Relaxed structures: amorphous SiO2/HfO2 with an oxide layer of 75% Pb and 25% Nb

Each slab has the added oxide between SiO2 below and HfO2 above. Learned potentials melted, quenched and relaxed it. DFT then relaxed only its middle, for up to 12 steps.

A slab (Hf24Nb2O107Pb6Si24), relaxed in r2SCAN:
163
Lattice="10.5 0 0 0 10.5 0 0 0 30" pbc="T T F"
O 6.974 1.133 5.386
O 1.548 0.157 5.61
O 4.211 0.313 5.567
O 9.504 0.503 5.576
O 8.792 3.213 5.576
Si 8.408 1.641 5.975
O 10.424 8.464 6.104
Si 5.689 0.572 6.237
O 9.564 5.928 6.224
Si 2.854 0.858 6.282
Si 0.152 10.073 6.27
O 3.076 2.492 6.357
Si 8.686 4.574 6.521
O 7.142 5.053 6.503
O 6.045 9.573 6.731
Si 9.586 7.378 7.001
O 4.683 4.481 7.12
O 8.088 7.968 7.1
O 5.433 1.809 7.273
Si 4.251 2.934 7.419
O 8.391 1.663 7.609
Si 5.97 5.375 7.566
O 5.741 6.997 7.646
Si 6.633 8.383 7.644
O 2.651 0.529 7.893
O 0.504 2.255 7.948
O 0.215 10.229 7.905
O 9.149 4.119 8.015
Si 9.465 2.589 8.411
Si 1.196 0.878 8.527
O 10.138 7.206 8.535
O 3.826 2.789 8.959
O 6.43 4.784 9.002
O 6.766 9.087 9.086
O 9.439 2.231 10.006
O 1.209 0.885 10.122
Si 9.843 7.102 10.11
Si 3.401 3.363 10.423
O 8.267 7.429 10.392
Si 6.075 4.498 10.54
O 1.922 4.027 10.553
Si 7.01 8.456 10.553
O 10.28 5.626 10.661
O 4.473 4.548 10.789
O 0.337 8.169 10.817
Si 10.447 1.402 11.011
O 6.627 3.028 10.986
O 5.5 8.063 11.019
O 2.917 8.886 11.321
O 3.549 2.175 11.484
Si 1.131 5.144 11.456
O 6.768 5.559 11.54
O 2.156 6.432 11.542
O 9.742 0.043 11.579
O 7.415 9.466 11.747
Si 1.639 7.979 11.768
Si 4.428 8.901 11.947
O 4.832 10.47 12.092
O 0.451 2.177 12.278
Si 6.871 2.617 12.533
Si 8.438 10.416 12.49
Si 4.209 1.351 12.709
O 7.9 1.413 12.711
O 0.795 4.833 12.998
Si 7.279 5.464 13.079
O 5.477 2.27 13.257
O 7.66 3.857 13.284
O 1.259 8.231 13.314
O 4.437 8.189 13.395
O 8.47 6.448 13.466
O 3.212 1.123 13.926
Pb 3.752 6.16 13.908
Pb 10.217 3.197 14.03
O 8.679 9.839 14.001
O 6.035 5.771 14.088
Pb 1.361 10.418 14.152
Pb 10.292 6.694 14.894
Pb 6.684 7.871 14.88
Si 9.024 10.075 15.582
O 2.367 9.205 15.814
O 4.841 0.148 15.963
O 9.39 1.09 15.978
O 4.523 7.249 16.005
O 10.049 8.888 16.011
O 2.032 2.323 16.426
O 8.267 6.85 16.356
Pb 7.237 4.385 16.538
O 4.73 3.821 16.596
Nb 3.913 9.161 16.623
O 10.127 4.147 16.744
O 7.868 9.826 16.746
Hf 3.897 1.958 16.751
O 2.286 4.999 17.047
Hf 4.129 5.73 17.457
Nb 1.071 3.617 17.611
Hf 8.968 8.102 17.744
Hf 8.669 0.968 17.947
O 3.529 0.205 17.965
O 7.465 2.57 18.105
O 6.143 5.669 18.051
O 3.654 7.902 18.202
O 0.053 1.733 18.505
O 10.249 6.824 18.489
O 3.554 2.604 18.751
O 7.285 7.982 18.958
O 9.598 9.845 18.962
O 7.127 0.409 19.42
O 0.99 4.261 19.437
O 3.614 5.578 19.421
Hf 3.501 0.645 19.89
O 8.296 4.436 19.897
Hf 6.939 5.953 19.892
Hf 0.243 0.573 20.135
Hf 7.183 2.689 20.112
Hf 10.448 5.828 20.129
Hf 3.35 7.865 20.137
O 2.058 9.687 20.091
O 4.742 9.568 20.226
Hf 3.833 3.809 20.301
O 5.743 4.281 20.319
Hf 6.665 9.252 20.321
O 8.938 1.649 20.703
O 1.894 1.709 20.706
O 5.12 1.874 20.704
O 1.641 6.872 20.712
O 5.379 7.158 20.719
O 8.715 6.811 20.763
O 0.031 3.158 22.334
O 3.524 3.159 22.331
O 7.035 3.156 22.334
O 0.03 8.407 22.327
O 3.527 8.406 22.326
O 7.035 8.406 22.328
O 0.028 0.63 22.529
O 3.526 0.629 22.526
O 7.032 0.629 22.523
O 0.027 5.877 22.527
O 3.53 5.878 22.527
O 7.028 5.877 22.523
Hf 1.777 1.745 22.818
Hf 5.279 1.743 22.81
Hf 8.78 1.747 22.816
Hf 1.777 6.992 22.808
Hf 5.28 6.993 22.811
Hf 8.779 6.995 22.809
Hf 0.028 4.407 23.92
Hf 3.527 4.407 23.918
Hf 7.028 4.409 23.917
Hf 0.028 9.655 23.914
Hf 3.527 9.654 23.913
Hf 7.03 9.658 23.913
O 1.777 0.3 24.344
O 5.279 0.302 24.336
O 8.778 0.304 24.343
O 1.78 3.111 24.294
O 5.275 3.112 24.282
O 8.783 3.112 24.292
O 1.777 5.554 24.341
O 5.28 5.554 24.344
O 8.774 5.556 24.341
O 1.781 8.358 24.283
O 5.279 8.361 24.282
O 8.781 8.361 24.284

A slab (Hf24Nb2O107Pb6Si24), relaxed in r2SCAN:
163
Lattice="10.5 0 0 0 10.5 0 0 0 30" pbc="T T F"
O 3.003 5.303 5.429
O 2.218 7.992 5.462
O 0.328 6.162 5.662
O 0.389 10.054 5.699
O 3.007 0.001 5.992
O 3.948 2.685 5.983
Si 1.937 6.441 5.967
O 8.006 0.011 6.12
O 5.602 4.932 6.209
O 9.13 8.247 6.188
Si 1.809 9.397 6.224
Si 4.059 4.326 6.275
O 8.254 5.712 6.427
Si 9.542 6.713 6.54
Si 9.46 9.825 6.483
Si 3.913 1.186 6.701
O 5.473 0.71 6.857
Si 6.841 5.403 7.206
Si 6.946 0.243 7.363
O 2.064 6.485 7.592
O 3.537 4.511 7.756
O 1.465 8.93 7.787
O 6.519 6.773 8.03
O 9.767 10.467 7.973
O 3.166 1.264 8.147
O 10.076 6.903 8.067
O 6.835 9.361 8.233
O 7.665 1.368 8.315
O 7.048 4.171 8.262
Si 1.074 7.456 8.428
Si 9.141 1.09 8.989
Si 6.793 7.977 9.089
O 10.055 2.446 9.225
Si 3.489 4.256 9.3
O 2.163 3.376 9.454
Si 3.103 0.723 9.669
O 4.906 3.604 9.724
O 3.396 9.63 9.672
Si 6.492 3.996 9.805
O 8.223 7.745 9.886
O 3.181 5.655 10.027
O 0.668 7.662 10.002
O 5.472 7.988 10.018
Si 0.935 2.569 10.072
O 1.605 1.077 10.276
O 8.759 0.737 10.578
O 7.445 2.973 10.595
O 4.22 1.335 10.672
O 6.462 5.321 10.747
Si 9.642 7.335 10.702
Si 4.256 8.754 10.724
O 9.743 5.695 10.969
O 0.548 3.383 11.394
Si 3.005 6.183 11.534
O 3.18 7.792 11.463
Si 7.904 1.766 11.571
O 4.889 9.676 11.887
Si 0.225 4.874 11.965
Si 4.929 0.817 12.065
O 6.523 1.12 12.13
O 9.646 8.046 12.132
O 1.615 5.705 12.19
Si 5.922 5.588 12.262
O 4.269 5.661 12.376
O 6.503 6.984 12.762
O 8.791 2.204 12.865
Pb 1.935 0.3 13.241
O 6.143 4.279 13.22
O 4.042 1.202 13.326
O 10.077 4.485 13.408
Pb 8.019 8.434 13.537
Si 9.868 2.902 13.909
O 0.753 2.064 13.999
Pb 4.585 7.987 14.139
Si 5.671 4.255 14.789
O 2.654 9.641 15.143
O 5.457 5.844 15.223
O 8.164 6.905 15.3
O 4.232 3.714 15.357
O 2.886 6.917 15.443
O 9.477 3.086 15.487
O 6.826 3.486 15.565
Pb 10.129 6.074 16.008
O 5.598 8.348 16.139
Pb 4.424 1.494 16.59
Pb 1.07 2.398 16.56
Hf 3.59 5.366 16.565
Hf 6.668 6.843 16.635
Nb 2.598 8.527 16.632
O 1.919 4.43 16.842
O 8.309 0.92 16.926
Hf 7.97 2.953 17.068
O 0.879 8.354 17.198
O 8.622 5.001 17.503
O 8.808 8.537 17.497
O 5.465 5.173 17.661
O 3.467 7.095 17.849
O 3.343 9.904 17.779
O 6.156 2.072 17.853
Nb 8.383 10.137 18.239
O 9.849 2.757 18.254
O 3.099 1.959 18.697
O 6.735 7.101 18.694
O 10.253 10.448 18.781
O 0.121 6.343 18.949
Hf 10.426 8.285 19.146
O 6.632 10.147 19.07
O 7.638 3.473 19.262
Hf 9.619 4.704 19.294
Hf 6.331 5.065 19.461
Hf 3.191 10.354 19.689
Hf 6.404 1.833 19.825
O 2.746 5.204 19.751
Hf 3.302 7.109 19.826
Hf 10.306 1.68 19.945
O 1.831 8.603 19.875
O 8.615 8.732 20.046
O 0.781 3.51 20.148
O 5.078 3.52 20.11
O 4.535 8.779 20.081
Hf 2.959 3.288 20.168
Hf 6.576 8.348 20.167
O 8.373 1.106 20.349
O 8.241 5.638 20.437
O 1.541 0.82 20.533
O 4.765 0.846 20.54
O 5.069 6.259 20.533
O 3.135 2.09 22.12
O 6.631 2.091 22.116
O 10.133 2.093 22.117
O 3.135 7.338 22.104
O 6.638 7.342 22.103
O 10.141 7.339 22.101
O 3.138 4.809 22.303
O 6.636 4.812 22.296
O 10.137 4.811 22.301
O 3.136 10.063 22.308
O 6.635 10.065 22.311
O 10.138 10.065 22.305
Hf 1.386 0.679 22.599
Hf 4.885 0.68 22.603
Hf 8.387 0.68 22.6
Hf 1.388 5.926 22.584
Hf 4.887 5.928 22.582
Hf 8.387 5.929 22.581
Hf 3.137 3.344 23.702
Hf 6.636 3.347 23.697
Hf 10.135 3.345 23.699
Hf 3.136 8.587 23.691
Hf 6.637 8.589 23.693
Hf 10.138 8.588 23.689
O 1.382 2.046 24.074
O 4.888 2.049 24.077
O 8.384 2.051 24.073
O 1.387 4.488 24.117
O 4.888 4.493 24.117
O 8.383 4.494 24.116
O 1.386 7.29 24.059
O 4.89 7.295 24.055
O 8.389 7.296 24.055
O 1.386 9.732 24.121
O 4.883 9.736 24.126
O 8.389 9.737 24.121

A slab (Hf24Nb2O107Pb6Si24), relaxed in r2SCAN:
163
Lattice="10.5 0 0 0 10.5 0 0 0 29" pbc="T T F"
O 5.545 3.432 5.025
O 0.218 3.483 5.02
O 7.656 1.917 5.094
O 2.867 2.865 5.059
O 0.972 0.906 5.157
O 0.403 8.743 5.214
O 8.999 10.304 5.214
O 10.279 6.094 5.331
O 8.203 4.44 5.43
Si 1.363 2.436 5.547
Si 7.058 3.302 5.642
O 2.228 7.192 5.743
Si 0.024 10.211 5.735
Si 9.795 4.607 5.781
Si 4.264 2.882 5.905
Si 7.805 0.562 5.959
Si 0.621 7.326 5.954
O 6.435 10.212 5.955
O 4.045 9.175 6.204
O 4.459 1.349 6.433
Si 5.028 10.358 6.737
Si 3.308 7.849 6.752
O 4.31 6.599 7.042
O 1.403 2.57 7.169
O 6.815 3.069 7.213
O 4.238 3.925 7.162
O 10.083 4.404 7.392
O 0.079 10.281 7.373
O 8.265 0.832 7.504
O 0.199 7.421 7.539
O 2.075 5.135 7.574
Si 3.682 5.298 7.796
Si 1.043 3.939 7.969
O 2.537 8.238 8.141
O 5.268 10.115 8.316
Si 9.358 0.05 8.425
Si 1.122 7.872 8.786
Si 6.738 3.128 8.881
O 5.193 2.73 9.131
O 8.519 9.324 9.067
O 10.185 1.113 9.341
O 3.906 5.395 9.364
O 0.902 3.554 9.521
O 6.964 4.598 9.585
O 2.56 1.889 9.661
O 0.802 9.185 9.666
O 7.783 2.22 9.775
O 7.221 7.062 9.752
O 1.179 6.699 9.923
Si 4.873 10.066 9.929
Si 0.878 1.861 10.208
Si 4.03 2.297 10.174
Si 7.595 8.586 10.182
O 3.409 9.461 10.304
O 6.165 9.295 10.519
Pb 9.797 5.022 10.663
Si 6.824 5.794 10.69
O 4.789 0.975 10.765
Si 1.86 9.63 10.85
Si 3.975 5.155 10.953
Si 8.584 2.041 11.233
O 3.891 3.545 11.239
O 1.35 0.596 11.296
O 10.178 2.583 11.287
O 5.384 5.781 11.38
O 8.442 8.438 11.53
Si 1.523 6.829 11.577
O 8.679 0.501 11.712
O 2.903 6.003 11.77
O 1.711 8.41 11.941
O 7.762 5.798 12.04
O 0.363 6.018 12.285
O 7.829 2.893 12.362
Nb 8.289 9.652 13.038
Pb 5.919 2.122 13.272
O 6.76 10.397 13.601
Si 7.739 6.09 13.701
O 7.931 7.722 13.998
Pb 10.254 3.09 14.116
O 9.035 5.344 14.335
O 6.408 5.515 14.408
O 9.508 9.81 14.462
O 1.623 1.968 15.243
O 6.42 2.638 15.339
O 9.256 1.696 15.736
O 3.925 4.099 15.809
O 1.857 9.73 15.796
O 10.319 7.24 15.918
Hf 8.675 8.452 15.906
O 0.641 4.356 15.971
Hf 0.475 0.558 16.145
Hf 5.84 4.493 16.097
Pb 4.927 10.444 16.224
Nb 9.613 5.437 16.3
Pb 2.069 7.776 16.516
O 6.815 9.046 16.478
O 8.175 4.225 16.624
Hf 2.413 3.189 16.674
O 7.927 6.762 16.802
Hf 7.69 2.214 16.975
O 9.746 9.621 17.271
O 5.373 5.999 17.58
O 3.661 1.89 17.655
O 6.336 0.855 17.777
O 0.944 1.75 17.766
O 6.105 3.396 17.837
O 4.47 8.776 17.837
Hf 6.399 7.792 17.976
O 10.231 5.59 18.116
O 2.563 4.545 18.388
O 8.685 2.234 18.702
O 1.624 8.877 18.679
Hf 5.072 1.911 18.97
O 8.087 8.085 19.053
Hf 10.06 8.875 19.145
Hf 4.303 5.461 19.217
Hf 10.407 1.971 19.405
Hf 1.15 5.52 19.548
Pb 8.256 5.612 19.55
Hf 3.496 8.816 19.579
O 2.775 6.753 19.683
O 5.185 7.279 19.885
O 4.466 0.119 19.959
O 4.817 3.712 20.038
O 10.199 0.1 20.052
O 0.079 3.842 20.08
O 10.38 7.077 20.083
O 1.263 1.927 21.68
O 6.512 1.926 21.678
O 1.265 5.428 21.681
O 6.515 5.428 21.681
O 1.264 8.926 21.68
O 6.514 8.926 21.681
O 3.986 1.925 21.875
O 9.236 1.924 21.874
O 3.985 5.423 21.876
O 9.237 5.423 21.876
O 3.986 8.922 21.876
O 9.236 8.924 21.876
Hf 5.099 0.174 22.163
Hf 10.35 0.174 22.163
Hf 5.099 3.673 22.164
Hf 10.351 3.673 22.164
Hf 5.101 7.173 22.165
Hf 10.35 7.175 22.164
Hf 2.514 1.922 23.264
Hf 7.763 1.922 23.264
Hf 2.514 5.422 23.266
Hf 7.764 5.422 23.265
Hf 2.514 8.921 23.265
Hf 7.764 8.922 23.264
O 1.218 0.176 23.637
O 6.467 0.177 23.637
O 1.218 3.676 23.638
O 6.468 3.676 23.636
O 1.217 7.178 23.64
O 6.467 7.176 23.639
O 3.659 0.172 23.686
O 8.909 0.172 23.687
O 3.66 3.672 23.689
O 8.91 3.672 23.688
O 3.659 7.17 23.689
O 8.909 7.172 23.688

A slab (Hf24Nb2O107Pb6Si24), relaxed in r2SCAN:
163
Lattice="10.5 0 0 0 10.5 0 0 0 30" pbc="T T F"
O 1.528 5.65 5.446
O 10.086 7.745 5.545
O 2.357 2.89 5.647
O 7.409 8.107 5.633
O 4.692 8.739 5.587
O 2.846 0.21 5.694
O 0.362 1.265 5.721
O 3.949 4.829 6.071
Si 0.961 7.053 6.127
O 2.122 8.178 6.066
O 8.904 10.155 6.115
Si 1.901 1.433 6.209
Si 2.369 4.428 6.201
O 8.444 2.309 6.346
Si 8.849 8.543 6.266
Si 3.306 9.261 6.293
O 6.804 4.389 6.359
Si 5.981 8.136 6.397
Si 9.491 1.085 6.567
Si 5.364 5.053 6.84
O 5.612 6.641 6.88
Si 8.04 3.655 7.17
O 9.398 4.539 7.422
O 0.579 6.617 7.644
O 1.598 4.3 7.656
O 6.166 9.104 7.705
O 1.927 1.31 7.842
O 8.875 8.168 7.84
O 3.611 9.394 7.893
O 9.86 1.13 8.154
Si 0.256 5.11 8.16
O 5.057 4.369 8.271
O 7.438 3.297 8.647
Si 4.966 9.235 8.784
Si 0.757 1.27 8.958
O 5.367 0.275 9.171
Si 6.083 3.775 9.43
Si 8.67 8.385 9.429
O 0.017 4.937 9.746
O 0.87 10.418 9.825
O 7.497 7.358 9.879
O 0.809 2.478 9.999
O 10.147 8.023 10.123
O 4.762 8.413 10.131
O 8.334 9.862 10.053
O 5.404 2.575 10.326
O 6.55 4.948 10.435
Si 5.302 0.969 10.602
Si 0.796 9.076 10.668
O 2.318 8.572 10.783
Si 0.42 3.795 10.851
Si 7.109 6.314 11.085
O 3.93 0.26 11.236
Si 3.772 9.114 11.248
O 6.476 0.433 11.584
O 1.732 4.303 11.63
Si 7.988 10.33 11.608
O 9.745 3.459 11.919
O 8.54 6.199 11.868
O 6.014 6.806 12.147
O 8.871 1.034 12.218
O 0.278 9.241 12.195
O 3.465 6.117 12.297
O 8.189 8.978 12.502
O 0.762 6.536 12.631
Si 2.043 5.47 12.717
Nb 9.598 7.554 12.685
O 4.179 8.574 12.697
Si 4.646 7.011 12.993
Si 9.483 2.294 13.062
Pb 1.609 0.069 13.555
O 0.368 1.872 13.744
O 2.108 4.893 14.228
O 8.488 2.873 14.256
O 9.242 7.216 14.395
O 4.796 6.786 14.549
O 0.42 9.456 14.967
Pb 0.073 5.304 15.246
O 1.394 7.005 15.707
Pb 8.239 8.856 15.84
O 8.252 0.721 15.972
Pb 3.462 5.895 16.057
Nb 8.15 2.474 16.18
Si 1.011 8.518 16.171
Pb 4.561 1.638 16.441
Pb 1.067 1.604 16.515
O 6.39 3.076 16.627
O 2.833 3.022 16.818
O 9.821 3.202 16.794
O 2.366 9.072 16.873
O 10.073 8.457 17.01
O 8.074 2.177 18.436
O 4.639 2.154 18.571
O 4.598 7.464 18.582
O 7.971 7.457 18.648
O 1.028 2.207 18.661
O 1.072 4.702 18.674
O 4.571 4.66 18.686
O 8.064 4.673 18.686
O 7.996 9.914 18.691
O 4.633 9.975 18.679
O 1.097 7.5 18.766
O 0.965 10.007 18.839
Hf 2.811 3.444 18.926
Hf 2.807 8.701 18.928
Hf 6.342 3.443 18.951
Hf 9.809 3.459 18.993
Hf 6.286 8.627 19.13
Hf 9.806 8.636 19.075
Hf 4.572 0.808 20.206
Hf 8.062 0.813 20.156
Hf 1.097 6.085 20.201
Hf 4.539 6.075 20.182
Hf 8.043 6.064 20.194
Hf 1.046 0.848 20.261
O 2.845 1.979 20.352
O 6.354 1.979 20.367
O 9.755 1.985 20.397
O 2.868 7.223 20.427
O 6.279 7.211 20.536
O 9.78 7.176 20.472
O 2.81 4.697 20.625
O 6.32 4.675 20.621
O 9.807 4.687 20.638
O 2.842 9.958 20.628
O 6.302 9.941 20.687
O 9.74 9.956 20.693
O 1.051 0.59 22.335
O 4.552 0.589 22.337
O 8.054 0.591 22.337
O 1.054 5.838 22.335
O 4.553 5.839 22.332
O 8.052 5.841 22.334
O 1.056 3.313 22.531
O 4.555 3.312 22.532
O 8.054 3.314 22.53
O 1.059 8.564 22.533
O 4.555 8.562 22.532
O 8.055 8.564 22.531
Hf 2.805 4.427 22.819
Hf 6.305 4.428 22.818
Hf 9.805 4.427 22.817
Hf 2.807 9.677 22.822
Hf 6.305 9.678 22.822
Hf 9.806 9.677 22.82
Hf 1.055 1.841 23.92
Hf 4.555 1.842 23.921
Hf 8.055 1.842 23.92
Hf 1.056 7.091 23.919
Hf 4.554 7.09 23.919
Hf 8.054 7.091 23.919
O 2.803 0.549 24.292
O 6.305 0.549 24.292
O 9.805 0.545 24.292
O 2.805 2.99 24.349
O 6.306 2.989 24.346
O 9.805 2.987 24.342
O 2.807 5.798 24.289
O 6.303 5.798 24.289
O 9.804 5.795 24.289
O 6.305 8.239 24.347
O 9.806 8.236 24.343
O 2.805 8.239 24.351

A slab (Hf24Nb2O107Pb6Si24), relaxed in r2SCAN:
163
Lattice="10.5 0 0 0 10.5 0 0 0 30" pbc="T T F"
O 2.196 9.582 5.366
O 3.457 1.497 5.505
O 4.907 9.695 5.525
O 3.56 4.339 5.748
O 2.229 6.995 5.651
O 10.252 8.343 5.881
Si 3.481 10.419 5.936
Si 1.383 8.343 6.085
O 7.583 8.795 6.136
Si 3.714 2.834 6.435
Si 2.72 5.62 6.415
O 10.402 2.577 6.646
Si 6.082 9.27 6.601
O 9.355 0.16 6.721
O 1.267 4.969 6.736
Si 9.071 9.065 6.792
O 5.261 2.635 6.955
O 6.335 0.138 7.416
Si 0.986 3.529 7.41
Si 9.438 1.567 7.502
O 2.467 2.821 7.532
O 5.471 8.047 7.465
O 3.37 10.364 7.577
O 7.912 2.169 7.655
O 3.667 6.087 7.661
O 1.453 8.596 7.691
Si 6.341 1.71 7.772
O 9.073 8.654 8.381
Si 4.519 7.212 8.474
Si 2.511 9.425 8.595
O 0.241 3.894 8.783
O 10.253 1.353 8.896
O 9.43 6.233 9.121
O 3.45 8.221 9.185
O 5.74 1.756 9.27
O 1.765 10.412 9.585
O 5.369 6.615 9.708
Si 9.464 7.766 9.689
Si 9.956 4.823 9.832
Pb 6.595 4.098 10.105
Si 0.7 0.972 10.155
O 0.4 7.997 10.463
O 7.201 0.116 10.59
O 8.739 4.093 10.559
Si 5.819 0.999 10.725
O 1.444 2.242 10.816
O 3.293 5.524 10.754
O 8.282 8.149 10.777
O 0.582 5.126 10.948
O 4.596 10.453 10.971
Si 4.695 6.247 11.181
O 10.366 0.298 11.386
O 2.614 9.062 11.642
Si 7.498 9.354 11.553
O 5.925 2.271 11.706
Si 1.985 5.308 11.694
Si 1.334 8.127 11.836
O 5.759 5.292 11.902
O 4.386 7.512 12.127
Si 4.257 9.216 12.054
O 6.132 8.999 12.313
Si 1.519 2.57 12.434
O 1.737 6.692 12.491
O 2.316 4.002 12.594
O 8.457 9.821 12.796
Si 10.064 10.142 12.829
O 2.414 1.36 13.041
O 0.394 8.781 12.984
O 0.076 2.671 13.073
Pb 9.018 4.065 13.413
O 4.073 9.86 13.572
Pb 5.65 3.315 13.778
Pb 6.256 7.304 14.111
Si 3.304 0.639 14.186
O 7.491 1.934 14.204
O 10.075 0.332 14.3
O 4.316 1.772 14.828
Nb 8.259 0.489 14.971
O 7.139 9.501 15.227
O 9.786 4.867 15.259
O 2.503 0.418 15.568
O 1.834 3.187 15.983
O 5.01 7.74 16.012
O 7.058 4.154 16.218
Nb 3.145 2.271 16.536
O 7.763 6.944 16.457
O 8.587 0.941 16.709
O 4.53 3.659 16.696
Hf 8.82 5.169 16.848
Hf 6.598 8.421 16.949
Pb 2.988 6.752 17
Pb 0.993 10.086 17.185
Si 5.991 3.844 17.349
O 2.517 1.132 17.993
O 9.991 6.249 18.045
O 2.525 8.688 17.999
O 9.023 3.52 18.209
O 6.641 10.171 18.173
O 6.266 2.501 18.317
Hf 7.929 1.264 18.618
O 6.039 4.925 18.577
O 6.085 7.78 18.773
O 2.994 3.397 19.072
O 9.683 8.743 19.095
O 9.826 1.281 19.319
O 2.946 6.467 19.267
Hf 9.753 6.768 19.861
Hf 2.773 1.424 19.953
Hf 9.778 3.434 20.034
Hf 2.787 8.521 19.991
O 4.185 10.194 19.983
Hf 6.099 9.427 20.095
O 1.5 10.268 20.144
Hf 6.006 3.452 20.226
O 0.555 5.045 20.207
O 8.157 5.315 20.2
Hf 6.317 6.361 20.151
O 7.829 0.02 20.348
Hf 2.651 4.814 20.31
Hf 9.938 10.064 20.418
O 7.873 2.622 20.604
O 4.803 5.036 20.739
O 0.979 7.7 20.739
O 7.792 7.745 20.735
O 4.583 2.217 20.75
O 1.118 2.465 20.75
O 4.714 7.789 20.764
O 2.763 3.776 22.346
O 6.265 3.778 22.345
O 9.764 3.777 22.344
O 2.76 9.024 22.326
O 6.263 9.025 22.328
O 9.764 9.025 22.326
O 2.768 1.252 22.535
O 6.267 1.254 22.536
O 9.765 1.254 22.535
O 2.765 6.5 22.529
O 6.265 6.499 22.528
O 9.764 6.499 22.527
Hf 1.017 2.368 22.831
Hf 4.516 2.368 22.831
Hf 8.015 2.37 22.831
Hf 1.015 7.617 22.811
Hf 4.515 7.616 22.811
Hf 8.015 7.615 22.811
Hf 2.764 5.036 23.925
Hf 6.264 5.036 23.925
Hf 9.764 5.035 23.924
Hf 2.766 10.278 23.914
Hf 6.267 10.279 23.915
Hf 9.766 10.279 23.914
O 1.013 3.744 24.299
O 4.515 3.744 24.299
O 8.013 3.744 24.3
O 1.014 6.185 24.344
O 4.514 6.186 24.346
O 8.014 6.185 24.346
O 1.016 8.991 24.279
O 4.513 8.99 24.278
O 8.018 8.989 24.279
O 1.016 0.929 24.35
O 4.518 0.928 24.353
O 8.016 0.928 24.352

A slab (Hf24Nb2O107Pb6Si24), relaxed in r2SCAN:
163
Lattice="10.5 0 0 0 10.5 0 0 0 30" pbc="T T F"
O 2.8 1.732 5.326
O 3.78 4.45 5.42
O 2.109 9.531 5.559
O 5.702 6.305 5.675
O 2.849 6.98 5.751
Si 3.501 2.99 6.109
Si 4.111 5.93 6.07
O 8.087 7.658 6.145
Si 2.239 0.499 6.257
Si 1.842 8.138 6.4
O 8.111 5.045 6.547
Si 7.133 6.383 6.547
O 0.204 7.961 6.457
O 4.866 2.257 6.599
O 0.777 1.049 6.684
O 9.102 10.183 6.662
Si 9.228 8.556 6.914
O 8.94 2.442 6.972
Si 9.775 1.052 7.271
O 2.535 3.349 7.373
O 3.264 0.193 7.538
Si 8.142 3.76 7.572
O 4.159 5.885 7.694
O 6.579 3.515 7.85
O 2.259 8.384 7.969
Si 5.511 2.351 8.073
O 6.653 6.576 8.089
O 4.837 8.443 8.103
Si 3.508 9.333 8.432
Si 5.133 6.892 8.537
O 8.918 8.432 8.505
O 6.283 1.079 8.719
O 9.939 0.973 8.891
Si 2.794 3.078 8.942
O 4.367 2.756 9.142
O 8.663 4.085 9.083
O 1.946 1.747 9.415
O 2.315 4.271 9.891
Si 0.483 1.505 10.027
Si 8.412 8.567 10.04
O 3.674 9.816 9.962
O 4.865 6.68 10.092
Si 6.92 0.876 10.198
O 7.834 10.075 10.192
O 10.375 2.91 10.454
Si 8.854 3.402 10.513
O 7.224 7.589 10.615
O 7.756 2.193 10.721
O 9.611 8.269 11.06
O 5.688 0.695 11.225
Pb 1.457 8.435 11.243
Si 5.765 7.312 11.286
O 0.455 0.631 11.391
Si 2.336 4.88 11.416
O 2.123 6.433 11.36
Si 4.447 10.124 11.407
O 8.929 4.332 11.84
O 5.17 8.711 11.803
O 3.788 4.444 12.022
O 1.181 4.196 12.368
O 3.463 0.132 12.512
O 5.767 6.253 12.488
Si 10.356 0.813 12.925
Si 10.176 3.998 12.913
Si 4.928 4.943 13.052
O 8.996 10.485 13.098
O 9.985 2.377 13.239
Pb 8.885 8.283 13.213
O 6.018 3.819 13.358
O 0.605 8.21 13.402
Pb 7.073 1.959 13.68
O 1 0.275 13.965
O 9.869 4.824 14.246
O 4.14 5.413 14.417
Si 1.224 9.179 14.535
Pb 3.463 0.589 14.793
O 2.77 9.048 14.848
Pb 7.903 5.507 15.233
O 7.614 3.145 15.631
O 0.248 9.09 15.841
O 4.765 3.465 16.271
Nb 4.018 5.198 16.298
Pb 0.379 3.966 16.468
O 2.237 5.547 16.82
O 5.425 6.196 16.847
O 1.761 0.556 16.882
O 9.459 0.652 16.943
O 5.864 1.062 16.853
Si 0.314 10.294 16.943
Nb 6.426 2.797 17.007
O 9.198 5.356 16.976
O 6.739 4.249 18.386
O 0.317 9.744 18.518
O 7.413 1.943 18.6
O 3.914 4.665 18.607
O 3.951 1.936 18.656
O 0.463 7.112 18.678
O 3.846 7.156 18.747
O 3.937 9.918 18.726
O 0.488 4.551 18.756
O 7.455 6.923 18.757
O 7.367 9.892 18.808
O 0.417 1.78 18.865
Hf 9.298 6.012 18.924
Hf 5.612 0.593 19.024
Hf 9.076 0.723 18.997
Hf 2.284 0.792 18.953
Hf 2.168 5.988 19.027
Hf 5.6 6.041 18.984
Hf 3.932 3.341 20.196
Hf 7.334 3.331 20.23
Hf 7.432 8.489 20.24
Hf 0.421 8.557 20.226
Hf 3.878 8.567 20.239
Hf 0.408 3.221 20.269
O 5.671 2.151 20.444
O 2.227 2.229 20.47
O 9.059 2.216 20.458
O 9.007 4.741 20.517
O 2.128 7.452 20.529
O 5.651 7.472 20.458
O 9.21 7.465 20.465
O 2.093 10.007 20.593
O 2.21 4.745 20.666
O 5.656 4.752 20.667
O 5.615 9.953 20.712
O 9.234 9.985 20.652
O 0.394 3.6 22.341
O 3.895 3.599 22.337
O 7.395 3.598 22.339
O 0.393 8.85 22.337
O 3.895 8.848 22.338
O 7.394 8.849 22.339
O 0.394 0.876 22.535
O 3.895 0.875 22.534
O 7.395 0.876 22.535
O 0.396 6.128 22.532
O 3.895 6.126 22.536
O 7.396 6.125 22.535
Hf 2.144 5.014 22.823
Hf 5.645 5.013 22.823
Hf 9.145 5.013 22.823
Hf 2.144 10.263 22.82
Hf 5.645 10.263 22.822
Hf 9.143 10.264 22.822
Hf 0.395 2.349 23.923
Hf 3.895 2.349 23.921
Hf 7.395 2.35 23.923
Hf 0.395 7.598 23.921
Hf 3.895 7.599 23.922
Hf 7.396 7.598 23.922
O 2.144 1.203 24.346
O 5.645 1.203 24.347
O 9.145 1.205 24.348
O 2.148 3.644 24.295
O 5.641 3.644 24.296
O 9.142 3.645 24.297
O 2.144 6.453 24.348
O 5.646 6.453 24.347
O 9.147 6.453 24.348
O 2.143 8.894 24.293
O 5.644 8.893 24.296
O 9.143 8.893 24.295
